Relaxed crystal structures

La4ZrN4 (P-3m1), no spin, relaxed in r2SCAN:
{"group": "P-3m1", "cell": {"a": 3.541, "c": 15.63}, "sites": [["Zr", "1a", 0, 0, 0], ["La", "2d", "1/3", "2/3", 0.1817], ["La", "2d", "1/3", "2/3", 0.6245], ["N", "2d", "1/3", "2/3", 0.9245], ["N", "2c", 0, 0, 0.2907]]}

Ti5N4 (R-3m), relaxed in r2SCAN:
{"group": "R-3m", "cell": {"a": 2.996, "c": 36.306}, "sites": [["Ti", "6c", 0, 0, 0.2011], ["Ti", "6c", 0, 0, 0.4013], ["Ti", "3a", 0, 0, 0], ["N", "6c", 0, 0, 0.1013], ["N", "6c", 0, 0, 0.3001]]}

Y4TiN4 (R-3m), relaxed in r2SCAN:
{"group": "R-3m", "cell": {"a": 3.385, "c": 41.732}, "sites": [["Y", "6c", 0, 0, 0.2064], ["Y", "6c", 0, 0, 0.3931], ["Ti", "3a", 0, 0, 0], ["N", "6c", 0, 0, 0.0974], ["N", "6c", 0, 0, 0.3059]]}

Sc4ZrN4 (R-3m), relaxed in r2SCANh:
{"group": "R-3m", "cell": {"a": 3.209, "c": 39.366}, "sites": [["Sc", "6c", 0, 0, 0.2042], ["Sc", "6c", 0, 0, 0.3991], ["Zr", "3a", 0, 0, 0], ["N", "6c", 0, 0, 0.1006], ["N", "6c", 0, 0, 0.2999]]}
